Relaxed crystal structures

BaCa3Ti2O7(O2) (Pmc21), relaxed in r2SCAN:
{"group": "Pmc2_1", "cell": {"a": 13.154, "b": 5.411, "c": 5.449}, "sites": [["Ca", "2a", 0, 0.7473, 0.03], ["Ca", "4c", 0.2738, 0.735, 0.9522], ["Ba", "2b", 0.5, 0.7384, 0.4873], ["Ti", "4c", 0.1477, 0.751, 0.4851], ["O", "2a", 0, 0.8193, 0.478], ["O", "4c", 0.1256, 0.4585, 0.2879], ["O", "4c", 0.1645, 0.0431, 0.7019], ["O", "4c", 0.2912, 0.6905, 0.5145], ["O", "4c", 0.4446, 0.772, 0.9896]]}

BaCa3Hf2O7(O2) (Pmc21), relaxed in r2SCAN:
{"group": "Pmc2_1", "cell": {"a": 13.371, "b": 5.597, "c": 5.709}, "sites": [["Ca", "2a", 0, 0.744, 0.04], ["Ca", "4c", 0.2829, 0.7295, 0.9393], ["Ba", "2b", 0.5, 0.7387, 0.4828], ["Hf", "4c", 0.151, 0.7531, 0.4898], ["O", "2a", 0, 0.8479, 0.4547], ["O", "4c", 0.1212, 0.4421, 0.2993], ["O", "4c", 0.1777, 0.0582, 0.6864], ["O", "4c", 0.299, 0.6654, 0.5329], ["O", "4c", 0.4457, 0.7849, 0.993]]}

Sr3Ca2Ti2O7(O2)2 (C2/m), relaxed in r2SCAN:
{"group": "C2/m", "cell": {"a": 32.645, "b": 3.832, "c": 3.848, "beta": 98.28}, "sites": [["Sr", "2a", 0, 0, 0], ["Sr", "4i", 0.6998, 0, 0.7259], ["Ca", "4i", 0.1121, 0, 0.1151], ["Ti", "4i", 0.5628, 0, 0.5695], ["O", "2d", 0, 0.5, 0.5], ["O", "4i", 0.5617, 0, 0.075], ["O", "4i", 0.0618, 0, 0.5728], ["O", "4i", 0.6221, 0, 0.6655], ["O", "4i", 0.181, 0, 0.2795], ["O", "4i", 0.2222, 0, 0.1615]]}

Ba2Ca2Ti2O7(O2) (Pc), relaxed in r2SCAN:
{"group": "Pc", "cell": {"a": 13.86, "b": 5.473, "c": 5.487, "beta": 89.84}, "sites": [["Ca", "2a", 0, 0.7492, 0.02], ["Ca", "2a", 0.7398, 0.7313, 0.9491], ["Ba", "2a", 0.281, 0.7542, 0.9863], ["Ba", "2a", 0.5331, 0.7413, 0.487], ["Ti", "2a", 0.1347, 0.7524, 0.4983], ["Ti", "2a", 0.8568, 0.7519, 0.4767], ["O", "2a", -0.008, 0.8142, 0.4753], ["O", "2a", 0.1161, 0.4743, 0.2631], ["O", "2a", 0.1401, 0.0264, 0.7112], ["O", "2a", 0.875, 0.4629, 0.2818], ["O", "2a", 0.8375, 0.0386, 0.7035], ["O", "2a", 0.2731, 0.7278, 0.4884], ["O", "2a", 0.7168, 0.6889, 0.5144], ["O", "2a", 0.4703, 0.7594, 0.9856], ["O", "2a", 0.5761, 0.7712, 0.99]]}

Ba2Ca2Hf2O7(O2) (P21), relaxed in r2SCAN:
{"group": "P2_1", "cell": {"a": 13.79, "b": 5.737, "c": 5.682, "beta": 90.22}, "sites": [["Ca", "2a", 0.0013, 0.035, 0.7532], ["Ba", "2a", 0.2939, 0.9681, 0.7579], ["Ca", "2a", 0.7286, 0.9442, 0.724], ["Ba", "2a", 0.5034, 0.4801, 0.7502], ["Hf", "2a", 0.1462, 0.491, 0.7549], ["Hf", "2a", 0.8549, 0.49, 0.7478], ["O", "2a", -0.0006, 0.4571, 0.8379], ["O", "2a", 0.1194, 0.293, 0.4493], ["O", "2a", 0.8792, 0.2932, 0.4453], ["O", "2a", 0.1694, 0.6855, 0.0591], ["O", "2a", 0.8424, 0.6915, 0.0483], ["O", "2a", 0.2931, 0.4889, 0.6752], ["O", "2a", 0.7047, 0.5403, 0.7087], ["O", "2a", 0.4784, 0.9973, 0.7521], ["O", "2a", 0.5761, 1.0547, 0.8386]]}
